Relaxed structures from a DFT study of a free-standing (010) film of 6 cation layers cut from polar orthorhombic (Pca21) HfO2; polar axis c, with 1 × (O added as a peroxide) on each face per 26 Å² cell

They can include metastable forms, forms that only their symmetry keeps from distorting, and reference structures, such as a clean host or a free molecule. Many lattices were held, and may come from another functional. Learned potentials proposed many of the starting structures, and made any amorphous part.

A film (12 Hf and 26 O atoms), relaxed in r2SCAN+rVV10:
38
Lattice="5.0381 0 0 0 5.2247 0 0 0 29" pbc="T T F"
O 0.323 2.93 7.033
O 4.274 3.969 7.008
O 2.3 0.957 7.313
Hf 0.995 4.812 7.967
Hf 3.593 2.26 8.248
O 4.896 0.823 9.048
O 2.388 3.887 9.123
O 4.85 3.451 9.541
O 2.589 1.375 9.898
Hf 3.765 5.006 10.605
Hf 1.318 2.748 10.711
O 0.574 4.629 11.569
O 3.004 3.404 11.699
O 0.478 1.917 12.312
O 3.093 0.7 12.38
Hf 1.249 0.168 13.315
Hf 3.745 2.436 13.352
O 5.026 3.852 14.288
O 2.482 4.007 14.311
O 5.026 1.239 14.712
O 2.482 1.394 14.69
Hf 3.745 5.049 15.649
Hf 1.249 2.78 15.685
O 3.093 3.312 16.62
O 0.479 4.53 16.689
O 3.005 0.792 17.302
O 0.574 2.016 17.431
Hf 1.318 0.136 18.29
Hf 3.766 2.394 18.395
O 2.589 3.988 19.103
O 4.85 0.839 19.46
O 2.389 1.275 19.877
O 4.897 3.436 19.952
Hf 3.594 4.874 20.752
Hf 0.996 2.2 21.033
O 2.302 3.57 21.688
O 0.324 0.319 21.967
O 4.276 1.357 21.992

A film (12 Hf and 26 O atoms), relaxed in r2SCAN+rVV10:
38
Lattice="5.0381 0 0 0 5.2247 0 0 0 28.8" pbc="T T F"
O 0.325 2.924 7.002
O 4.277 3.962 6.978
O 2.303 0.95 7.281
Hf 0.998 4.804 7.936
Hf 3.595 2.253 8.216
O 4.899 0.816 9.018
O 2.391 3.878 9.092
O 4.852 3.443 9.508
O 2.591 1.365 9.865
Hf 3.767 4.997 10.574
Hf 1.318 2.737 10.678
O 0.573 4.615 11.54
O 3.004 3.395 11.667
O 3.092 0.69 12.347
O 0.479 1.903 12.276
Hf 1.254 0.153 13.284
Hf 3.748 2.425 13.318
O 5.028 3.836 14.258
O 2.489 3.997 14.283
O 5.029 1.224 14.673
O 2.489 1.385 14.663
Hf 3.75 5.041 15.618
Hf 1.248 2.763 15.654
O 3.082 3.312 16.61
O 0.482 4.518 16.653
O 3.007 0.761 17.282
O 0.58 2 17.385
Hf 1.335 0.077 18.267
Hf 3.769 2.391 18.356
O 2.54 3.915 19.166
O 4.863 0.838 19.371
O 2.43 1.267 19.841
O 4.925 3.506 19.836
Hf 3.677 4.971 20.729
Hf 1.079 2.33 20.934
O 4.875 1.063 21.819
O 2.883 3.213 21.822
O 1.817 4.266 21.77
